Relaxed surfaces of AcTi7Rb32FO31 (P1)

Miller indices refer to the conventional cell with roughly a = 13.5 Å, b = 13.6 Å, c = 9.9 Å, alpha = 72.0°, beta = 79.4°, gamma = 66.1°. A slab's termination, or an adsorbate's site, needn't be the most stable one. Unless it was free, the lattice is the bulk crystal's, which may come from another functional.

A (010) slab (1 Ac, 1 F, 31 O, 32 Rb and 7 Ti atoms), relaxed in r2SCAN with the first 29 atoms held:
72
Lattice="9.9271 0 0 2.4378 13.276 0 0 0 28.0971" pbc="T T F"
O 6.745 3.353 11.849
O 7.736 9.952 11.822
O 0.688 0.549 12.048
Ti 2.28 1.448 12.015
O 1.579 6.92 12.16
Rb 10.05 4.677 12.425
Rb 11.406 11.582 12.566
O 3.542 0.355 12.774
F 5.143 6.583 12.99
O 2.254 2.962 13.05
O 3.577 9.936 13.271
Rb 8.684 1.807 13.568
Rb 9.791 8.513 13.602
Rb 7.853 11.887 13.976
Rb 4.873 2.302 14.206
Rb 6.819 5 14.194
Rb 6.184 8.958 14.25
Rb 4.22 12.299 14.644
Rb 2.642 5.578 14.69
O 10.387 11.232 15.117
O 9.473 4.601 15.241
O 6.787 0.63 15.387
O 8.021 7.171 15.4
Rb 1.395 2.606 15.671
Rb 2.513 9.497 15.77
O 9.635 0.361 15.993
O 10.832 7.156 16.184
O 4.873 4.276 16.27
O 6.219 10.785 16.31
Rb 4.89 2.547 8.148
Rb 5.857 9.442 8.115
Rb 11.237 9.993 8.435
Rb 10.45 3.063 9.038
O 7.534 2.222 9.18
O 8.659 8.919 9.163
O 5.845 4.65 9.403
O 7.089 11.418 9.368
Rb 10.412 6.922 9.622
Rb 9.101 0.136 9.724
O 3.53 9.101 9.676
Ti 7.245 3.762 10.133
O 8.76 4.823 10.084
Ti 8.369 10.43 10.176
O 2.782 1.965 10.309
O 9.919 11.427 10.299
Rb 7.036 7.067 10.581
Rb 5.512 0.5 10.717
Rb 5.057 11.44 11.152
Rb 4.02 4.406 11.382
Ac 3.487 8.17 11.795
Ti 10.456 12.757 16.129
Ti 9.295 6.145 16.224
Rb 8.854 9.614 16.942
Rb 7.683 2.965 16.956
Rb 6.065 7.112 17.437
Rb 4.887 0.486 17.484
O 2.79 2.812 17.921
O 8.76 5.647 17.926
O 10.044 12.292 17.875
Ti 4.328 3.844 17.959
O 4.022 9.486 17.971
Ti 5.589 10.462 17.997
Rb 1.237 0.762 18.42
Rb 2.477 7.452 18.503
O 5.689 2.956 18.76
O 4.018 5.373 18.926
O 6.903 9.569 18.859
O 5.3 12.042 18.898
Rb 1.131 4.54 19.065
Rb 2.357 11.172 19.127
Rb 6.65 5.062 19.992
Rb 7.893 11.677 20.018

A (110) slab (1 Ac, 1 F, 31 O, 32 Rb and 7 Ti atoms), relaxed in r2SCAN with the first 28 atoms held:
72
Lattice="9.9271 0 0 -1.8197 14.7444 0 0 0 26.6892" pbc="T T F"
O 3.148 14.096 11.448
O 4.065 6.704 11.48
O 4.925 3.813 11.617
O 3.961 11.177 11.606
O 5.996 13.446 11.58
O 6.907 6.151 11.677
O -0.604 10.078 11.922
O 0.434 2.607 11.994
Rb 3.053 1.282 12.126
Rb 2.255 8.836 12.056
Rb 2.135 4.827 12.184
Rb 1.182 12.262 12.299
Rb 8.23 4.11 13.03
Rb 7.339 11.562 13.139
Rb 9.502 0.264 13.223
Rb 8.648 7.758 13.263
Rb 5.249 6.868 14.189
Rb 4.047 14.228 14.247
Rb 4.999 2.856 14.318
Rb 3.919 10.605 14.442
O 7.653 1.771 14.599
O 6.678 9.254 14.576
O -0.24 5.626 14.704
O 2.053 8.661 14.805
O -0.855 13.244 14.795
O 3.053 0.744 14.93
F 3.323 4.754 14.911
O 1.997 12.604 15.079
Rb 6.535 11.317 8.111
Rb 7.642 3.929 8.23
Rb 2.617 10.606 8.924
Rb 3.638 3.229 8.995
Rb 1.657 13.967 9.042
Rb 2.489 6.613 9.11
O 4.41 12.702 9.111
O 5.453 5.359 9.152
O 8.778 2.05 9.539
Rb 8.463 6.923 9.512
O 7.772 9.548 9.468
O 0.061 11.709 9.514
Rb 7.764 14.129 9.549
O 1.012 4.253 9.566
O 1.744 1.335 9.703
O 0.727 8.76 9.663
Ti -0.517 10.059 10.11
Ti 0.476 2.591 10.165
Ti 4.405 12.837 10.936
Ti 5.363 5.492 10.974
Rb 6.816 1.493 11.318
Rb 5.906 8.984 11.386
Rb 0.876 2.788 15.037
Rb 0.038 10.435 15.197
Ti 0.708 13.829 15.541
Ac 1.637 6.558 15.612
Ti 7.5 1.831 16.421
Ti 6.517 9.259 16.403
O 6.226 3.126 16.797
O 5.31 10.582 16.839
O 5.846 7.611 16.946
Rb 7.428 12.458 16.944
O 6.896 0.193 17.012
Rb 8.337 5.059 17.025
O 9.098 2.367 17.111
O 8.113 9.73 17.127
O 0.6 13.942 17.367
Rb 4.286 1.284 17.516
Rb 4.656 5.254 17.525
Rb 3.484 12.661 17.459
Rb 3.413 8.828 17.789
O 1.42 6.856 17.857
Rb 0.359 0.576 18.485
Rb -0.695 8.126 18.811

A (011) slab (2 Ac, 2 F, 62 O, 64 Rb and 14 Ti atoms), relaxed in r2SCAN with the first 72 atoms held:
144
Lattice="13.498 0 0 3.6309 13.6297 0 0 0 34.0755" pbc="T T F"
O 4.871 0.318 12.946
O 11.713 0.321 12.912
O 13.566 3.961 13.146
O 6.785 4.096 13.212
Rb 10.142 11.655 13.419
Rb 3.346 11.568 13.511
Rb 6.416 10.171 13.699
Rb 13.451 10.253 13.842
Rb 0.697 1.44 14.03
Rb 7.437 1.447 13.986
O 12.923 12.946 14.218
Ti 10.813 0.295 14.516
O 8.884 9.452 14.48
O 6.236 12.914 14.539
Ti 4.097 0.359 14.61
Rb 9.042 4.608 14.733
Rb 2.245 4.764 14.699
O 2.457 9.224 14.669
O 10.323 1.989 15.032
O 3.571 2.082 14.999
O 11.109 6.415 15.036
O 4.164 6.814 15.474
Rb 12.262 4.037 15.675
Rb 5.457 4.099 15.702
O 15.594 13.141 15.711
Ac 10.4 8.422 15.836
O 8.995 13.333 15.756
Ti 3.629 8.532 15.891
O 5.113 9.586 16.115
O 12.211 9.761 16.256
Rb 13.875 7.377 16.439
Rb 6.838 7.422 16.559
Rb 11.588 12.421 16.583
Rb 4.608 12.266 16.664
Rb 7.756 11.075 16.809
Rb 14.652 10.875 17.086
O 7.692 4.861 17.237
O 14.455 4.759 17.251
O 2.781 8.523 17.517
Rb 2.536 2.419 17.777
Rb 9.231 2.386 17.806
Rb 12.381 1.054 17.998
F 9.196 8.501 18.016
Rb 5.68 1.04 18.118
Rb 3.45 5.898 18.292
O 5.328 3.75 18.629
Rb 10.171 5.774 18.574
O 12.099 3.739 18.731
O 1.482 0.085 18.936
Ti 6.826 4.785 18.857
Ti 13.575 4.831 18.861
O 8.18 0.084 18.992
Rb 4.937 9.334 19.037
Rb 11.721 9.331 19.135
O 12.978 6.555 19.177
O 6.309 6.476 19.38
O 6.878 11.322 19.696
O 13.523 11.287 19.846
O 8.048 4.026 19.993
Rb 14.903 8.565 19.986
O 1.301 4.24 20.091
Ti 6.329 13.024 20.136
Ti 13.032 13.032 20.18
O 10.919 0.42 20.251
Rb 7.943 8.65 20.289
O 4.168 0.482 20.36
Rb 9.671 11.956 20.765
Rb 16.419 11.977 20.812
Rb 3.822 3.207 20.937
Rb 10.549 3.063 20.964
Rb 13.794 1.753 21.05
Rb 6.972 1.783 21.258
Rb 5.765 11.648 8.055
O 6.173 9.187 8.721
O 13.046 9.392 8.908
F 7.823 12.679 9.267
Rb 10.741 5.423 9.402
Rb 3.956 5.456 9.382
Rb 7.45 6.786 9.401
Rb 14.129 6.85 9.453
Rb 8.882 10.173 9.675
Rb 15.459 10.107 9.823
O 3.808 8.042 10.241
Rb 6.136 0.506 10.34
O 13.019 4.169 10.296
O 10.779 8.002 10.292
Ti 5.255 9.181 10.281
Rb 12.887 1.024 10.367
O 6.244 4.45 10.377
Ti 12.106 9.295 10.424
O 4.658 10.909 10.625
O 11.389 10.905 11.009
O 1.476 2.114 11.388
O 8.098 2.158 11.389
Rb 12.975 13.135 11.432
Ti 14.356 3.837 11.514
Ti 7.544 3.907 11.543
O 2.249 5.032 11.476
O 9.005 5.012 11.457
O 6.477 8.536 11.487
Rb 6.29 13.116 11.498
O 13.392 8.65 11.603
Rb 4.194 2.92 12.166
Rb 10.866 3.01 12.278
Rb 8.96 7.688 12.353
Rb 12.101 6.339 12.477
Rb 2.232 7.64 12.478
Rb 5.285 6.366 12.596
O 3.617 9.298 21.509
O 10.297 9.304 21.547
O 5.483 12.999 21.783
O 12.252 13.149 21.861
Rb 11.905 7.042 22.04
Rb 5.047 6.804 22.118
Rb 8.262 5.559 22.172
Rb 14.96 5.599 22.434
Rb 6.116 10.391 22.606
Rb 12.864 10.488 22.622
O 14.713 8.359 22.958
Ti 2.747 9.374 23.122
Rb 10.907 0.07 23.183
Rb 4.061 0.172 23.168
Ti 9.592 9.484 23.232
O 3.869 4.578 23.281
O 10.838 4.786 23.278
O 8.087 8.417 23.285
O 15.787 11.148 23.403
O 9.166 11.271 23.446
O 5.753 2.262 23.706
O 12.967 1.889 23.875
O 6.58 5.3 24.193
Rb 4.138 12.925 24.226
Ti 5.299 3.972 24.323
O 3.922 8.674 24.33
O 10.859 8.757 24.336
Rb 10.772 13.385 24.255
Ac 12.069 3.736 24.831
Rb 2.222 2.967 25.007
O 13.824 5.109 24.994
Rb 9.373 6.535 25.005
Rb 13.285 7.891 25.232
Rb 6.228 7.745 25.278
Rb 3.001 6.23 25.48
O 4.527 3.975 25.933

A (100) slab (1 Ac, 1 F, 31 O, 32 Rb and 7 Ti atoms), relaxed in r2SCAN with the first 28 atoms held:
72
Lattice="9.9271 0 0 -4.2575 12.9155 0 0 0 27.5727" pbc="T T F"
Rb 0.992 4.553 11.996
Rb -1.473 10.969 12.022
Rb 3.714 1.517 12.191
Rb 4.39 5.815 12.236
Rb 1.728 8.069 12.209
Ti 5.202 9.644 12.329
Rb 2.106 12.055 12.312
Rb 0.107 0.752 12.367
Ac 7.356 3.257 12.439
Rb -2.002 7.414 12.48
O 5.811 11.081 13.312
O 5.065 8.205 13.448
O 7.427 1.305 13.635
O 7.723 5.016 13.834
O 1.659 2.646 14.181
O 2.42 5.531 14.206
O -0.297 9.069 14.195
O 0.052 12.027 14.165
Ti 2.292 4.02 15.25
Ti 0.131 10.532 15.222
Rb -2.482 12.848 15.193
Rb -0.339 6.381 15.264
Rb 3.813 12.076 15.331
Rb 5.329 1.357 15.425
Rb 3.081 7.995 15.355
Rb 5.659 5.729 15.497
Rb 6.851 9.082 15.483
Rb 8.992 2.665 15.681
Rb 0.998 10.694 7.896
O 3.581 1.447 8.171
Rb 0.879 2.236 8.293
O 0.822 4.944 8.303
O -1.638 11.396 8.301
O 1.209 8.09 8.4
Rb 3.675 4.122 8.89
Rb 8.155 4.785 9.017
Rb -1.588 8.734 8.998
Rb 6.149 1.591 9.173
Ti 1.073 6.482 9.244
Ti -1.072 12.899 9.17
Rb 3.897 8.405 9.292
Rb 5.791 11.448 9.478
O 0.449 12.466 10.096
O 2.591 6.254 10.249
O 1.846 0.452 10.337
F 8.815 2.552 10.38
O -0.366 6.581 10.394
O 5.505 3.48 11.044
O 6.397 9.245 10.966
O 3.646 9.989 11.442
O 1.761 10.315 15.988
O 3.861 3.61 16.064
O -1.065 10.787 16.62
O 1.133 4.371 16.652
O 0.039 0.376 17.202
O -2.172 6.927 17.208
O 7.047 0.994 17.595
O 4.84 7.574 17.639
Rb 1.692 2.222 18.233
Rb 3.577 5.262 18.269
Rb -0.508 8.703 18.252
Rb 1.558 11.649 18.291
Ti 8.63 0.624 18.44
Ti 6.43 7.124 18.455
Rb -0.941 4.83 18.646
Rb -3.046 11.208 18.633
O 6.201 5.479 19.226
O 9.088 2.142 19.349
O 4.166 11.954 19.322
O 6.941 8.545 19.476
Rb 6.431 2.824 19.651
Rb 4.349 9.316 19.857
